Relaxed structures from a DFT study of one Li atom on free-standing monolayer 1H-MoS2 with a vacancy of one Mo and all its six S neighbours

They can include metastable forms and reference structures, such as a clean host or a free molecule. Learned potentials proposed many of the starting structures, and made any amorphous part.

A slab (LiMo26S48, net moment 3 μB), relaxed in r2SCAN+rVV10:
75
Lattice="14.2758 8.2421 0 -14.2758 8.2421 0 0 0 17" pbc="T T F"
S -1.55 4.526 6.935
S 1.546 4.526 6.935
S -9.584 7.32 6.936
S 9.58 7.32 6.935
S -3.147 12.881 6.936
S 3.144 12.881 6.936
S -2.923 1.687 6.979
S 2.919 1.686 6.981
S -4.716 4.525 6.97
S 4.712 4.525 6.97
S -7.911 4.567 6.959
S 7.907 4.567 6.959
S -6.348 7.314 6.967
S -3.162 7.332 6.966
S 3.159 7.332 6.967
S 6.344 7.314 6.967
S -0.002 7.352 6.959
S -8.002 10.062 6.971
S -4.771 10.082 6.967
S -1.564 10.14 6.971
S 1.56 10.14 6.971
S 4.767 10.082 6.967
S 7.998 10.062 6.97
S -0.002 13.112 6.982
Mo -4.643 2.68 8.501
Mo 4.64 2.68 8.502
Mo -1.375 2.762 8.485
Mo 1.37 2.762 8.486
Mo -9.525 5.499 8.504
Mo -6.32 5.469 8.515
Mo -3.146 5.472 8.506
Mo -0.002 5.488 8.503
Mo 3.143 5.471 8.507
Mo 6.316 5.469 8.515
Mo 9.522 5.499 8.503
Mo -11.198 8.05 8.486
Mo 11.195 8.05 8.485
Mo -7.967 8.23 8.507
Mo -4.76 8.242 8.519
Mo 4.757 8.242 8.519
Mo 7.963 8.23 8.507
Mo -1.579 8.278 8.515
Mo 1.575 8.278 8.515
Mo -6.382 10.98 8.515
Mo -3.168 11.026 8.507
Mo 3.164 11.026 8.508
Mo 6.378 10.979 8.515
Mo -0.002 11.125 8.502
Mo -1.708 13.915 8.487
Mo 1.705 13.914 8.487
Li -0.006 0.006 9.549
S -2.866 1.654 10.027
S 2.863 1.654 10.028
S -0.002 13.177 10.028
S -4.706 4.517 10.053
S -1.536 4.503 10.062
S 1.532 4.503 10.063
S 4.703 4.517 10.054
S -7.919 4.571 10.063
S 7.916 4.572 10.062
S -9.61 7.32 10.064
S -6.358 7.316 10.065
S -3.159 7.322 10.064
S -0.002 7.342 10.062
S 3.155 7.322 10.065
S 6.355 7.316 10.065
S 9.607 7.32 10.063
S -8.013 10.059 10.054
S -4.764 10.09 10.065
S 4.761 10.09 10.065
S 8.01 10.058 10.054
S -1.562 10.151 10.054
S 1.557 10.151 10.055
S -3.135 12.904 10.064
S 3.131 12.904 10.064

A slab (LiMo26S48, net moment 3 μB), relaxed in r2SCAN+rVV10:
75
Lattice="14.2758 8.2421 0 -14.2758 8.2421 0 0 0 17" pbc="T T F"
S -1.552 4.498 6.946
S 1.55 4.498 6.946
S -7.93 4.578 6.949
S 7.928 4.578 6.949
S -9.606 7.337 6.946
S -0.001 7.329 6.949
S 9.604 7.337 6.946
S -3.121 12.893 6.946
S 3.119 12.893 6.946
S -2.94 1.697 6.956
S 2.938 1.697 6.956
S -4.717 4.529 6.956
S 4.715 4.529 6.956
S -6.353 7.315 6.951
S -3.159 7.326 6.951
S 3.157 7.326 6.951
S 6.351 7.315 6.951
S -7.996 10.062 6.956
S -4.766 10.087 6.951
S -1.565 10.136 6.956
S 1.563 10.136 6.956
S 4.764 10.086 6.951
S 7.994 10.062 6.956
S -0.001 13.09 6.956
Li -0.001 0.001 8.51
Mo -4.657 2.688 8.5
Mo -1.423 2.708 8.5
Mo 1.421 2.708 8.5
Mo 4.655 2.688 8.5
Mo -9.542 5.509 8.5
Mo -6.328 5.471 8.5
Mo -3.147 5.474 8.5
Mo -0.001 5.468 8.5
Mo 3.145 5.474 8.5
Mo 6.326 5.471 8.5
Mo 9.54 5.509 8.5
Mo -11.221 8.12 8.5
Mo 11.219 8.12 8.5
Mo -7.963 8.23 8.5
Mo -4.76 8.242 8.5
Mo 4.758 8.242 8.5
Mo 7.961 8.23 8.5
Mo -1.575 8.27 8.5
Mo 1.573 8.27 8.5
Mo -6.376 10.987 8.5
Mo -3.168 11.023 8.5
Mo 3.166 11.023 8.5
Mo 6.374 10.987 8.5
Mo -0.001 11.109 8.5
Mo -1.635 13.899 8.5
Mo 1.633 13.899 8.5
S -2.94 1.697 10.044
S 2.938 1.697 10.044
S -4.717 4.529 10.044
S 4.715 4.529 10.045
S -6.353 7.315 10.049
S -3.159 7.326 10.049
S 3.157 7.326 10.049
S 6.351 7.315 10.049
S -7.996 10.062 10.045
S -4.766 10.086 10.049
S -1.565 10.136 10.044
S 1.563 10.136 10.044
S 4.764 10.087 10.049
S 7.994 10.062 10.044
S -0.001 13.091 10.044
S -1.552 4.498 10.054
S 1.55 4.498 10.054
S -7.93 4.578 10.051
S 7.928 4.578 10.051
S -9.606 7.336 10.054
S -0.001 7.329 10.051
S 9.604 7.337 10.054
S -3.121 12.893 10.054
S 3.119 12.893 10.054
